Relaxed structures from a DFT study of interstitial F at the coincidence interface of RuAl(110) with Si-terminated 3C-SiC(111)

They can include metastable forms and reference structures, such as a clean host or a free molecule. Learned potentials proposed many of the starting structures, and made any amorphous part.

A periodic cell (Al78C80FRu78Si80), relaxed in r2SCAN with the first 66 atoms held:
317
Lattice="-8.9482 8.4365 0 -5.9655 -12.6547 0 -0.5415 -0.1772 22.9711" pbc="T T T"
Si -8.289 -10.577 20.204
Si -5.266 -9.76 20.234
Si -10.53 -8.459 20.198
Si -4.512 -6.818 20.2
Si -12.781 -6.377 20.186
Si -9.772 -5.571 20.23
Si -6.78 -4.674 20.187
Si -14.988 -4.277 20.176
Si -3.815 -3.89 20.176
Si -11.979 -3.455 20.225
Si -9.026 -2.583 20.207
Si -6.049 -1.75 20.206
Si -3.044 -0.958 20.249
Si -11.249 -0.465 20.199
Si -8.294 0.38 20.213
Si -5.274 1.254 20.211
Si -10.504 2.497 20.154
Si -7.533 3.328 20.23
Si -9.776 5.386 20.202
Si -7.515 -7.658 20.253
C -7.003 -9.369 20.807
C -9.242 -7.257 20.842
C -3.278 -5.556 20.793
C -11.516 -5.171 20.834
C -8.513 -4.281 20.769
C -5.529 -3.414 20.829
C -2.553 -2.675 20.818
C -10.742 -2.168 20.755
C -12.961 -0.067 20.777
C -10.011 0.809 20.804
C -7.011 1.589 20.839
C -9.258 3.713 20.79
C -6.299 4.602 20.774
C -8.579 6.693 20.828
C -6.235 -6.356 20.936
C -13.73 -3.068 20.883
C -7.768 -1.312 20.882
C -4.812 -0.457 20.858
C -1.851 0.372 20.894
C -4.04 2.533 20.858
Ru -6.372 -0.106 22.499
Ru -6.388 -4.475 22.636
Ru -15.377 -4.432 22.608
Ru -3.488 -0.151 22.619
Ru -9.481 -8.559 22.699
Ru -6.478 -8.618 22.744
Ru -3.326 -4.41 22.695
Ru -9.369 -4.341 22.678
Ru -9.439 -0.077 22.74
Al -11.008 1.851 22.734
Al -10.937 -6.439 22.801
Ru -12.351 -4.352 22.76
Al -4.968 -2.362 22.795
Al -2.024 -2.256 22.817
Al -10.909 -2.214 22.808
Al -7.884 -2.237 22.832
Al -7.847 1.945 22.787
Ru -6.439 4.141 22.818
Al -7.944 6.161 22.79
Al -7.885 -10.7 22.891
Al -7.975 -6.51 22.857
Al -4.991 -6.472 22.894
Al -13.923 -2.303 22.874
Ru -12.575 -0.149 22.872
Al -4.851 2.02 22.853
Ru -9.382 3.953 22.886
Al -7.37 -4.192 1.825
Al -4.388 -4.212 1.83
Ru -5.879 -2.095 1.83
Al -4.419 0.01 1.838
Ru -5.877 2.117 1.849
Ru -8.9 2.169 1.819
Ru -8.885 6.31 1.831
Ru -5.905 -10.557 1.904
Al -10.323 -8.42 1.898
Al -7.413 -8.418 1.859
Ru -11.86 -6.314 1.892
Ru -8.898 -6.281 1.886
Ru -5.918 -6.313 1.926
Al -13.361 -4.211 1.891
Al -10.402 -4.178 1.904
Ru -11.873 -2.067 1.883
Ru -8.868 -2.094 1.852
Ru -2.931 -2.074 1.857
Al -10.331 0.011 1.9
Al -7.373 0.019 1.853
Al -1.396 -0.008 1.881
Ru -11.867 2.095 1.899
Ru -2.895 2.088 1.9
Al -10.453 4.243 1.947
Al -4.48 -8.43 1.98
Al -7.353 4.235 1.982
Ru -5.885 -4.209 3.949
Ru -5.888 0.002 3.941
Al -7.375 -10.56 4.021
Ru -8.869 -8.441 3.975
Ru -5.925 -8.442 4.014
Al -10.375 -6.323 4
Al -7.398 -6.319 4.006
Al -4.408 -6.332 4.03
Ru -14.846 -4.231 3.984
Ru -11.881 -4.217 3.984
Ru -8.876 -4.206 3.959
Ru -2.942 -4.218 3.997
Al -13.364 -2.104 4.023
Al -10.382 -2.097 3.981
Al -7.38 -2.099 3.966
Al -4.39 -2.102 3.987
Al -1.431 -2.112 3.992
Ru -11.865 0.011 4.005
Ru -8.877 0.017 3.963
Ru -2.912 -0.006 3.973
Al -10.37 2.115 4.005
Al -7.41 2.116 3.969
Al -4.404 2.106 3.996
Ru -8.902 4.22 3.992
Ru -5.882 4.214 3.987
Al -7.407 6.319 3.985
Al -10.383 -4.224 6.038
Al -7.379 -4.222 6.033
Al -7.365 -0.009 6.029
Ru -5.903 -10.556 6.149
Al -10.366 -8.45 6.064
Al -7.4 -8.454 6.088
Al -4.408 -8.44 6.104
Ru -11.891 -6.334 6.09
Ru -8.873 -6.334 6.09
Ru -5.904 -6.342 6.135
Al -13.368 -4.219 6.089
Al -4.404 -4.234 6.1
Ru -11.869 -2.102 6.122
Ru -8.891 -2.11 6.063
Ru -5.874 -2.128 6.07
Ru -2.901 -2.126 6.144
Al -10.386 0.003 6.082
Al -4.398 -0.016 6.059
Al -1.433 -0.02 6.088
Ru -11.862 2.114 6.14
Ru -8.892 2.114 6.128
Ru -5.918 2.102 6.07
Ru -2.906 2.077 6.099
Al -10.385 4.209 6.109
Al -7.409 4.205 6.06
Ru -8.89 6.312 6.129
Al -10.358 -6.358 8.14
Ru -8.886 -4.251 8.102
Ru -11.849 -4.248 8.149
Al -7.378 -2.135 8.075
Ru -8.832 0.015 8.113
Ru -5.87 -0.032 8.138
Al -4.439 2.087 8.098
Ru -5.927 4.219 8.138
Al -7.397 -10.586 8.247
Ru -8.883 -8.473 8.159
Ru -5.925 -8.421 8.208
Ru -14.877 -4.273 8.201
Ru -5.929 -4.281 8.179
Al -4.406 -2.16 8.23
Al -13.362 -2.13 8.243
Al -10.367 -2.102 8.186
Ru -2.933 -0.06 8.232
Al -7.37 2.11 8.227
Ru -8.873 4.224 8.226
Al -7.427 -6.369 8.261
Al -4.414 -6.334 8.28
Ru -2.911 -4.22 8.256
Al -1.429 -2.138 8.331
Ru -11.881 0.027 8.258
Al -10.368 2.122 8.294
Al -7.402 6.324 8.26
Al -10.415 -8.463 10.098
Al -13.32 -4.234 10.146
Al -4.515 -4.218 10.15
Al -10.209 0.044 10.058
Al -7.442 -8.552 10.188
Al -4.539 -8.447 10.207
Al -7.504 -4.283 10.156
Al -10.28 -4.185 10.169
Ru -8.798 -2.136 10.226
Al -7.298 0.016 10.172
Al -1.473 0.001 10.242
Al -10.271 4.19 10.218
Al -7.354 4.222 10.191
Ru -11.822 -6.349 10.339
Ru -11.847 -2.319 10.308
Ru -6.017 -2.145 10.25
Al -4.459 -0.168 10.266
Ru -5.742 2.051 10.314
Ru -3.011 2.059 10.33
Ru -5.881 -10.601 10.387
Ru -9.042 -6.365 10.377
Ru -8.783 2.049 10.558
Ru -11.995 2.249 10.65
Ru -8.841 6.412 10.692
Ru -6.083 -6.33 10.818
Ru -2.908 -2.293 10.83
F -11.283 -0.481 11.428
Si -12.741 -6.371 12.549
Si -10.398 2.446 12.548
Si -8.293 -10.524 12.591
Si -5.362 -9.764 12.594
Si -7.593 -7.564 12.645
Si -4.514 -6.802 12.615
Si -9.748 -5.502 12.578
Si -15.008 -4.152 12.604
Si -3.853 -3.766 12.643
Si -12.014 -3.316 12.584
Si -9.031 -2.506 12.581
Si -6.074 -1.641 12.568
Si -5.354 1.339 12.618
Si -7.612 3.262 12.622
Si -10.567 -8.468 12.67
Si -6.793 -4.61 12.666
Si -3.12 -0.765 12.69
Si -8.329 0.522 12.674
Si -9.799 5.452 12.658
C -3.282 -5.488 13.148
Si -11.276 -0.445 13.093
C -6.291 -6.332 13.209
C -11.507 -5.051 13.203
C -2.582 -2.508 13.205
C -8.526 6.753 13.16
C -7.066 -9.259 13.287
C -9.313 -7.193 13.298
C -8.533 -4.214 13.274
C -5.558 -3.356 13.283
C -13.741 -2.973 13.318
C -7.798 -1.221 13.268
C -4.842 -0.377 13.284
C -13.05 -0.042 13.34
C -1.824 0.436 13.284
C -4.061 2.53 13.332
C -9.311 3.786 13.313
C -6.348 4.592 13.254
C -10.751 -2.143 13.386
C -10.039 0.828 13.425
C -7.051 1.674 13.401
Si -3.301 -5.523 15.115
Si -11.52 -5.085 15.123
Si -8.538 6.724 15.126
Si -7.065 -9.288 15.173
Si -9.293 -7.197 15.184
Si -6.294 -6.354 15.156
Si -8.533 -4.233 15.159
Si -5.56 -3.382 15.163
Si -13.758 -2.978 15.18
Si -2.595 -2.538 15.154
Si -10.759 -2.162 15.244
Si -7.793 -1.262 15.164
Si -4.826 -0.409 15.169
Si -13.052 -0.035 15.227
Si -1.829 0.417 15.171
Si -7.041 1.674 15.232
Si -4.059 2.52 15.202
Si -9.296 3.776 15.178
Si -6.316 4.605 15.152
Si -10.014 0.831 15.271
C -5.04 -5.095 15.738
C -6.547 -10.985 15.796
C -8.778 -8.876 15.831
C -5.818 -8.036 15.816
C -11.034 -6.775 15.774
C -8.025 -5.935 15.777
C -13.261 -4.682 15.766
C -10.265 -3.854 15.82
C -7.286 -2.97 15.789
C -4.312 -2.117 15.779
C -12.511 -1.726 15.826
C -1.328 -1.297 15.758
C -9.516 -0.879 15.839
C -6.543 -0.022 15.835
C -3.556 0.818 15.816
C -11.782 1.238 15.801
C -8.779 2.1 15.844
C -5.794 2.937 15.826
C -11.041 4.197 15.754
C -8.046 5.038 15.774
Si -6.546 -10.993 17.685
Si -8.778 -8.88 17.713
Si -5.799 -8.055 17.713
Si -11.029 -6.786 17.674
Si -8.025 -5.948 17.687
Si -5.044 -5.108 17.654
Si -13.259 -4.685 17.667
Si -10.268 -3.849 17.709
Si -7.284 -2.984 17.68
Si -4.309 -2.142 17.681
Si -12.503 -1.732 17.708
Si -1.328 -1.314 17.677
Si -9.517 -0.882 17.707
Si -6.54 -0.026 17.71
Si -3.558 0.811 17.702
Si -11.771 1.223 17.688
Si -8.772 2.076 17.709
Si -5.791 2.933 17.698
Si -11.032 4.18 17.662
Si -8.041 5.017 17.678
C -8.275 -10.587 18.322
C -5.286 -9.761 18.323
C -10.512 -8.463 18.305
C -7.515 -7.624 18.344
C -4.553 -6.789 18.308
C -12.772 -6.37 18.294
C -9.767 -5.545 18.319
C -6.77 -4.688 18.286
C -15.003 -4.259 18.29
C -3.814 -3.84 18.276
C -12.014 -3.438 18.315
C -9.005 -2.578 18.316
C -6.035 -1.725 18.32
C -3.062 -0.892 18.333
C -11.252 -0.464 18.297
C -8.273 0.378 18.327
C -5.283 1.239 18.327
C -10.521 2.486 18.279
C -7.523 3.325 18.322
C -9.777 5.43 18.288

A periodic cell (Al78C80FRu78Si80), relaxed in r2SCAN with the first 66 atoms held:
317
Lattice="-8.9482 8.4365 0 -5.9655 -12.6547 0 -0.5415 -0.1772 22.9711" pbc="T T T"
Si -8.289 -10.577 20.204
Si -5.266 -9.76 20.234
Si -10.53 -8.459 20.198
Si -4.512 -6.818 20.2
Si -12.781 -6.377 20.186
Si -9.772 -5.571 20.23
Si -6.78 -4.674 20.187
Si -14.988 -4.277 20.176
Si -3.815 -3.89 20.176
Si -11.979 -3.455 20.225
Si -9.026 -2.583 20.207
Si -6.049 -1.75 20.206
Si -3.044 -0.958 20.249
Si -11.249 -0.465 20.199
Si -8.294 0.38 20.213
Si -5.274 1.254 20.211
Si -10.504 2.497 20.154
Si -7.533 3.328 20.23
Si -9.776 5.386 20.202
Si -7.515 -7.658 20.253
C -7.003 -9.369 20.807
C -9.242 -7.257 20.842
C -3.278 -5.556 20.793
C -11.516 -5.171 20.834
C -8.513 -4.281 20.769
C -5.529 -3.414 20.829
C -2.553 -2.675 20.818
C -10.742 -2.168 20.755
C -12.961 -0.067 20.777
C -10.011 0.809 20.804
C -7.011 1.589 20.839
C -9.258 3.713 20.79
C -6.299 4.602 20.774
C -8.579 6.693 20.828
C -6.235 -6.356 20.936
C -13.73 -3.068 20.883
C -7.768 -1.312 20.882
C -4.812 -0.457 20.858
C -1.851 0.372 20.894
C -4.04 2.533 20.858
Ru -6.372 -0.106 22.499
Ru -6.388 -4.475 22.636
Ru -15.377 -4.432 22.608
Ru -3.488 -0.151 22.619
Ru -9.481 -8.559 22.699
Ru -6.478 -8.618 22.744
Ru -3.326 -4.41 22.695
Ru -9.369 -4.341 22.678
Ru -9.439 -0.077 22.74
Al -11.008 1.851 22.734
Al -10.937 -6.439 22.801
Ru -12.351 -4.352 22.76
Al -4.968 -2.362 22.795
Al -2.024 -2.256 22.817
Al -10.909 -2.214 22.808
Al -7.884 -2.237 22.832
Al -7.847 1.945 22.787
Ru -6.439 4.141 22.818
Al -7.944 6.161 22.79
Al -7.885 -10.7 22.891
Al -7.975 -6.51 22.857
Al -4.991 -6.472 22.894
Al -13.923 -2.303 22.874
Ru -12.575 -0.149 22.872
Al -4.851 2.02 22.853
Ru -9.382 3.953 22.886
Al -7.365 -4.177 1.823
Al -4.385 -4.197 1.83
Ru -5.876 -2.077 1.831
Al -4.416 0.027 1.843
Ru -5.875 2.136 1.849
Ru -8.896 2.189 1.816
Ru -8.882 6.328 1.829
Ru -5.9 -10.539 1.905
Al -10.317 -8.403 1.9
Al -7.412 -8.403 1.859
Ru -11.856 -6.296 1.89
Ru -8.894 -6.263 1.883
Ru -5.913 -6.297 1.925
Al -13.356 -4.196 1.893
Al -10.399 -4.163 1.905
Ru -11.868 -2.052 1.883
Ru -8.866 -2.078 1.853
Ru -2.93 -2.056 1.857
Al -10.326 0.027 1.898
Al -7.37 0.035 1.851
Al -1.392 0.007 1.882
Ru -11.861 2.113 1.898
Ru -2.891 2.104 1.9
Al -10.448 4.263 1.946
Al -4.472 -8.413 1.979
Al -7.345 4.256 1.982
Ru -5.882 -4.175 3.949
Ru -5.889 0.036 3.947
Al -7.363 -10.527 4.019
Ru -8.86 -8.411 3.98
Ru -5.915 -8.409 4.011
Al -10.367 -6.29 3.994
Al -7.393 -6.286 3.999
Al -4.393 -6.297 4.023
Ru -14.837 -4.199 3.985
Ru -11.873 -4.185 3.989
Ru -8.867 -4.171 3.956
Ru -2.933 -4.182 3.99
Al -13.348 -2.071 4.022
Al -10.373 -2.065 3.983
Al -7.378 -2.064 3.968
Al -4.388 -2.068 3.99
Al -1.417 -2.08 3.986
Ru -11.85 0.044 4.004
Ru -2.902 0.026 3.978
Ru -8.867 0.051 3.965
Al -10.36 2.15 4.005
Al -7.404 2.149 3.97
Al -4.399 2.138 3.992
Ru -5.874 4.248 3.988
Ru -8.891 4.251 3.99
Al -7.402 6.35 3.979
Al -10.359 -4.177 6.038
Al -7.384 -4.167 6.037
Ru -5.875 -10.514 6.139
Al -10.362 -8.401 6.066
Al -7.376 -8.408 6.092
Al -4.388 -8.392 6.092
Ru -11.887 -6.28 6.077
Ru -8.858 -6.286 6.077
Ru -5.885 -6.288 6.114
Al -13.366 -4.174 6.097
Al -4.389 -4.173 6.086
Ru -11.848 -2.059 6.133
Ru -8.888 -2.055 6.078
Ru -5.882 -2.067 6.072
Ru -2.879 -2.076 6.133
Al -7.381 0.046 6.063
Al -4.387 0.029 6.058
Al -1.405 0.027 6.101
Al -10.364 0.058 6.089
Ru -5.91 2.144 6.071
Ru -2.896 2.126 6.089
Ru -11.845 2.17 6.141
Ru -8.879 2.165 6.133
Al -10.364 4.258 6.095
Al -7.387 4.254 6.061
Ru -8.875 6.354 6.13
Al -10.372 -6.287 8.086
Ru -8.893 -4.16 8.117
Ru -5.908 -4.177 8.136
Al -7.398 -2.055 8.11
Ru -5.853 0.023 8.14
Al -4.418 2.148 8.08
Al -7.385 -10.581 8.193
Ru -8.867 -8.4 8.163
Ru -5.874 -8.376 8.198
Al -7.385 -6.294 8.213
Ru -14.836 -4.217 8.237
Ru -11.832 -4.163 8.154
Ru -2.867 -4.156 8.237
Al -4.383 -2.103 8.196
Al -10.367 -2.009 8.233
Ru -2.915 -0.017 8.23
Ru -11.855 0.111 8.223
Ru -8.862 0.08 8.181
Al -7.351 2.156 8.235
Ru -8.845 4.286 8.222
Ru -5.915 4.278 8.155
Al -4.404 -6.255 8.268
Al -13.311 -2.053 8.259
Al -1.394 -2.071 8.331
Al -10.339 2.175 8.313
Al -7.38 6.393 8.27
Al -7.384 -8.751 10.05
Al -10.387 -8.377 10.102
Al -7.482 -4.137 10.148
Al -4.456 -4.137 10.112
Al -4.427 -8.396 10.243
Ru -9.117 -6.148 10.25
Al -13.218 -4.117 10.176
Al -10.31 -3.984 10.191
Ru -5.963 -2.082 10.239
Al -10.378 0.111 10.223
Al -7.26 0.08 10.175
Al -10.232 4.225 10.217
Al -7.333 4.292 10.206
Ru -11.792 -6.261 10.34
Ru -8.801 -1.997 10.301
Al -4.424 -0.146 10.271
Al -1.476 0.054 10.251
Ru -5.685 2.102 10.318
Ru -5.843 -10.565 10.37
Ru -11.815 -2.009 10.444
Ru -3.046 2.069 10.352
Ru -5.877 -6.108 10.474
Ru -8.733 2.102 10.521
Ru -11.886 2.246 10.587
Ru -8.813 6.554 10.775
Ru -2.876 -2.287 10.853
F -7.625 -7.544 11.351
Si -12.737 -6.39 12.545
Si -10.426 2.404 12.521
Si -8.317 -10.563 12.621
Si -5.37 -9.775 12.592
Si -4.599 -6.79 12.575
Si -9.756 -5.524 12.56
Si -6.757 -4.703 12.642
Si -15.011 -4.2 12.624
Si -3.862 -3.789 12.644
Si -12.003 -3.301 12.614
Si -9.042 -2.552 12.622
Si -6.081 -1.679 12.574
Si -11.337 -0.582 12.627
Si -8.342 0.468 12.648
Si -5.36 1.309 12.629
Si -7.626 3.236 12.605
Si -10.566 -8.528 12.682
Si -3.126 -0.787 12.71
Si -9.813 5.43 12.662
Si -7.591 -7.647 13.056
C -3.315 -5.519 13.129
C -11.513 -5.074 13.193
C -2.592 -2.532 13.213
C -6.352 4.565 13.242
C -8.526 6.711 13.17
C -9.336 -7.221 13.343
C -8.514 -4.262 13.259
C -5.565 -3.396 13.285
C -13.755 -2.996 13.313
C -7.8 -1.26 13.267
C -4.85 -0.406 13.291
C -13.063 -0.055 13.253
C -1.826 0.406 13.299
C -10.088 0.74 13.294
C -9.332 3.751 13.291
C -7.075 -9.34 13.37
C -6.317 -6.388 13.351
C -10.738 -2.173 13.397
C -7.068 1.64 13.379
C -4.074 2.486 13.368
Si -3.314 -5.545 15.103
Si -11.527 -5.098 15.122
Si -6.33 4.582 15.148
Si -8.544 6.697 15.131
Si -7.058 -9.342 15.243
Si -9.328 -7.209 15.233
Si -6.296 -6.372 15.239
Si -8.537 -4.259 15.157
Si -5.567 -3.404 15.164
Si -13.763 -2.997 15.181
Si -2.603 -2.56 15.161
Si -10.768 -2.16 15.223
Si -7.804 -1.286 15.164
Si -4.834 -0.43 15.177
Si -13.037 -0.056 15.151
Si -1.834 0.391 15.188
Si -10.054 0.772 15.168
Si -7.06 1.647 15.216
Si -4.071 2.492 15.226
Si -9.313 3.744 15.162
C -11.051 4.175 15.748
C -6.547 -11.028 15.83
C -5.803 -8.074 15.835
C -11.061 -6.791 15.789
C -8.047 -5.952 15.819
C -5.039 -5.105 15.769
C -13.27 -4.703 15.764
C -10.272 -3.866 15.81
C -7.292 -2.991 15.789
C -4.319 -2.137 15.783
C -12.519 -1.739 15.807
C -1.333 -1.322 15.763
C -9.524 -0.894 15.825
C -6.553 -0.042 15.832
C -3.562 0.794 15.83
C -11.788 1.214 15.764
C -8.811 2.056 15.796
C -5.811 2.913 15.823
C -8.06 5.008 15.768
C -8.789 -8.898 15.855
Si -6.545 -11.014 17.705
Si -8.784 -8.892 17.73
Si -5.79 -8.075 17.72
Si -11.044 -6.795 17.685
Si -8.037 -5.956 17.709
Si -5.041 -5.115 17.667
Si -13.263 -4.696 17.667
Si -10.273 -3.858 17.7
Si -7.29 -2.996 17.679
Si -4.313 -2.154 17.684
Si -12.507 -1.74 17.693
Si -1.332 -1.329 17.682
Si -9.524 -0.889 17.693
Si -6.548 -0.038 17.708
Si -3.562 0.797 17.711
Si -11.773 1.207 17.663
Si -8.79 2.053 17.68
Si -5.803 2.919 17.697
Si -11.037 4.165 17.658
Si -8.05 5 17.674
C -8.279 -10.6 18.33
C -5.286 -9.778 18.333
C -10.523 -8.474 18.308
C -4.55 -6.799 18.308
C -12.784 -6.383 18.296
C -9.779 -5.553 18.329
C -6.773 -4.696 18.295
C -15.006 -4.277 18.298
C -3.814 -3.847 18.284
C -12.018 -3.445 18.309
C -9.011 -2.585 18.312
C -6.04 -1.734 18.32
C -3.065 -0.904 18.338
C -11.257 -0.474 18.291
C -8.28 0.367 18.323
C -5.289 1.228 18.327
C -10.528 2.471 18.27
C -7.538 3.306 18.312
C -9.782 5.416 18.289
C -7.514 -7.635 18.351
